Relaxed crystal structures

ZnGe(PO4)2 (C2/m), relaxed in HSE06:
{"group": "C2/m", "cell": {"a": 7.777, "b": 5.131, "c": 6.652, "beta": 94.6}, "sites": [["Zn", "2a", 0, 0, 0], ["Ge", "2c", 0, 0, 0.5], ["P", "4i", 0.3385, 0, 0.2773], ["O", "4i", 0.2286, 0, 0.4569], ["O", "4i", 0.2374, 0, 0.0758], ["O", "8j", 0.0432, 0.2543, 0.7078]]}

Hf3GeO8 (P2/c), relaxed in HSE06:
{"group": "P2/c", "cell": {"a": 9.624, "b": 5.548, "c": 5.095, "beta": 91.74}, "sites": [["Ge", "2f", 0.5, 0.3452, 0.25], ["Hf", "2e", 0, 0.3068, 0.25], ["Hf", "4g", 0.2626, 0.8116, 0.2719], ["O", "4g", 0.3945, 0.4036, 0.5596], ["O", "4g", 0.3756, 0.1222, 0.1152], ["O", "4g", 0.1437, 0.9051, -0.056], ["O", "4g", 0.1161, 0.4, -0.0687]]}

Hf3GeO8 (Pca21), relaxed in HSE06:
{"group": "Pca2_1", "cell": {"a": 5.293, "b": 19.507, "c": 5.03}, "sites": [["Hf", "4a", 0.0325, 0.0685, 0.26], ["Hf", "4a", 0.5335, 0.1912, 0.2628], ["Ge", "4a", 0.0823, 0.3153, 0.2245], ["Hf", "4a", 0.5368, 0.4334, 0.1599], ["O", "4a", 0.3594, 0.0154, 0.1063], ["O", "4a", 0.7198, 0.1232, 0.0107], ["O", "4a", 0.2162, 0.1353, -0.0011], ["O", "4a", 0.8732, 0.2462, 0.1028], ["O", "4a", 0.3559, 0.2666, 0.0534], ["O", "4a", 0.3247, 0.3723, 0.4284], ["O", "4a", 0.8465, 0.3747, 0.3405], ["O", "4a", 0.1629, 0.5088, 0.4763]]}

Lu2GeWO8 (I-4), relaxed in HSE06:
{"group": "I-4", "cell": {"a": 5.042, "c": 10.877}, "sites": [["Ge", "2a", 0, 0, 0], ["Lu", "2b", 0, 0, 0.5], ["Lu", "2c", 0, 0.5, 0.25], ["W", "2d", 0, 0.5, 0.75], ["O", "8g", 0.1741, 0.7594, 0.0877], ["O", "8g", 0.839, 0.7611, 0.6672]]}
